Relaxed structures: Fm-3m Au(110) on P-421m BaS3(100)

7 cells of Au(110) on 3 of BaS3(100), with [001] along [001]; the film is strained by +1.3% and +1.2% in the plane and −1.6% along its normal. The learned potential PET-MAD placed the film on the substrate, for up to three pairs of terminations. DFT then relaxed up to 6 Å on each side of the interface, with the rest of the substrate held and the rest of the film rigid, and the same atoms of each slab alone.

The interface (Au56Ba18S54), relaxed in r2SCAN+rVV10:
128
Lattice="4.1638 0 0 0 20.6065 0 0 0 44.8" pbc="T T F"
S 2.135 1.434 6.665
S 2.135 8.303 6.665
S 2.135 15.172 6.665
S 3.255 0.137 7.801
S 3.255 7.006 7.801
S 3.255 13.875 7.801
Ba 4.144 3.363 8.136
Ba 4.144 10.231 8.136
Ba 4.144 17.1 8.136
S 2.137 5.71 9.051
S 2.137 12.579 9.051
S 2.137 19.448 9.051
S 1.987 2.168 10.207
S 1.987 9.037 10.207
S 1.987 15.905 10.207
S 0.856 3.409 11.434
Ba 4.136 6.821 11.366
S 0.856 10.277 11.434
Ba 4.136 13.69 11.366
S 0.856 17.146 11.434
Ba 4.136 20.559 11.366
S 1.986 4.665 12.627
S 1.986 11.534 12.627
S 1.986 18.403 12.627
S 2.177 1.231 13.6
S 2.177 8.1 13.6
S 2.177 14.969 13.6
S 3.3 0 14.83
Ba 0 3.434 14.83
S 3.3 6.869 14.83
Ba 0 10.303 14.83
S 3.3 13.738 14.83
Ba 0 17.172 14.83
S 2.177 5.638 16.061
S 2.177 12.507 16.061
S 2.177 19.376 16.061
S 1.986 2.204 17.034
S 1.986 9.072 17.034
S 1.986 15.941 17.034
Ba 0 0 18.265
S 0.864 3.434 18.265
Ba 0 6.869 18.265
S 0.864 10.303 18.265
Ba 0 13.738 18.265
S 0.864 17.172 18.265
S 1.986 4.665 19.495
S 1.986 11.534 19.495
S 1.986 18.403 19.495
S 2.177 1.231 20.468
S 2.177 8.1 20.468
S 2.177 14.969 20.468
S 3.313 0.009 21.702
Ba 4.147 3.448 21.678
S 3.294 6.867 21.713
Ba 4.14 10.327 21.671
S 3.288 13.745 21.738
Ba 0.016 17.155 21.751
S 2.156 5.649 22.958
S 2.167 12.523 23.009
S 2.188 19.41 22.966
S 1.919 8.968 23.796
S 1.94 2.172 23.857
S 1.968 15.808 23.988
S 0.776 3.454 24.995
S 0.755 10.201 24.961
S 0.809 17.133 25.084
Ba 4.101 0.17 25.183
Ba 4.088 6.964 25.168
Ba 4.153 13.7 25.301
S 1.999 18.547 26.047
S 1.935 4.73 26.193
S 2.051 11.283 26.286
Au 2.077 9.769 28.223
Au 2.04 0.885 28.264
Au 2.088 6.928 28.254
Au 2.05 12.844 28.258
Au 2.013 15.604 28.259
Au 2.058 3.817 28.366
Au 2.013 18.484 28.381
Au 4.139 5.403 29.544
Au 4.158 8.324 29.52
Au 4.102 20.051 29.544
Au 4.128 2.339 29.557
Au 4.135 11.262 29.569
Au 4.099 14.167 29.578
Au 4.098 17.034 29.609
Au 2.043 9.699 31.043
Au 2.027 0.884 31.094
Au 2.046 3.811 31.085
Au 2.043 6.763 31.086
Au 2.03 12.647 31.093
Au 2.007 15.61 31.108
Au 2.026 18.561 31.093
Au 4.115 2.346 32.475
Au 4.124 5.286 32.462
Au 4.116 8.228 32.457
Au 4.117 11.159 32.473
Au 4.108 14.119 32.472
Au 4.101 17.078 32.493
Au 4.114 20.025 32.473
Au 2.033 0.873 33.936
Au 2.033 3.816 33.936
Au 2.033 6.76 33.936
Au 2.033 9.704 33.936
Au 2.033 12.648 33.936
Au 2.033 15.591 33.936
Au 2.033 18.535 33.936
Au 4.115 2.344 35.313
Au 4.115 5.288 35.313
Au 4.115 8.231 35.313
Au 4.115 11.175 35.313
Au 4.115 14.119 35.313
Au 4.115 17.063 35.313
Au 4.115 20.006 35.313
Au 2.034 0.868 36.902
Au 2.034 3.812 36.902
Au 2.034 6.755 36.902
Au 2.034 9.699 36.902
Au 2.034 12.643 36.902
Au 2.034 15.587 36.902
Au 2.034 18.531 36.902
Au 4.118 2.339 38.104
Au 4.118 5.283 38.104
Au 4.118 8.227 38.104
Au 4.118 11.171 38.104
Au 4.118 14.114 38.104
Au 4.118 17.058 38.104
Au 4.118 20.002 38.104

The strained slab of Fm-3m Au(110) alone (Au56), relaxed in r2SCAN+rVV10:
56
Lattice="4.1638 0 0 0 20.6065 0 0 0 23.04" pbc="T T F"
Au 2.033 0.909 6.619
Au 2.033 3.85 6.616
Au 2.031 6.797 6.617
Au 2.031 9.741 6.618
Au 2.031 12.685 6.617
Au 2.033 15.623 6.615
Au 2.033 18.569 6.618
Au 4.114 2.381 7.824
Au 4.112 5.322 7.817
Au 4.111 8.268 7.822
Au 4.111 11.21 7.821
Au 4.112 14.152 7.824
Au 4.112 17.094 7.819
Au 4.111 20.04 7.819
Au 2.02 0.889 9.411
Au 2.024 3.834 9.409
Au 2.026 6.777 9.407
Au 2.023 9.717 9.411
Au 2.021 12.663 9.41
Au 2.021 15.61 9.409
Au 2.022 18.553 9.41
Au 4.101 2.357 10.78
Au 4.104 5.299 10.778
Au 4.104 8.241 10.779
Au 4.101 11.188 10.78
Au 4.101 14.132 10.778
Au 4.102 17.076 10.778
Au 4.101 20.019 10.779
Au 2.019 0.879 12.257
Au 2.019 3.823 12.257
Au 2.019 6.767 12.257
Au 2.019 9.71 12.257
Au 2.019 12.654 12.257
Au 2.019 15.598 12.257
Au 2.019 18.542 12.257
Au 4.1 2.35 13.634
Au 4.1 5.294 13.634
Au 4.1 8.238 13.634
Au 4.1 11.182 13.634
Au 4.1 14.126 13.634
Au 4.1 17.069 13.634
Au 4.1 20.013 13.634
Au 2.02 0.874 15.223
Au 2.02 3.818 15.223
Au 2.02 6.762 15.223
Au 2.02 9.706 15.223
Au 2.02 12.649 15.223
Au 2.02 15.593 15.223
Au 2.02 18.537 15.223
Au 4.103 2.346 16.425
Au 4.103 5.29 16.425
Au 4.103 8.233 16.425
Au 4.103 11.177 16.425
Au 4.103 14.121 16.425
Au 4.103 17.065 16.425
Au 4.103 20.008 16.425
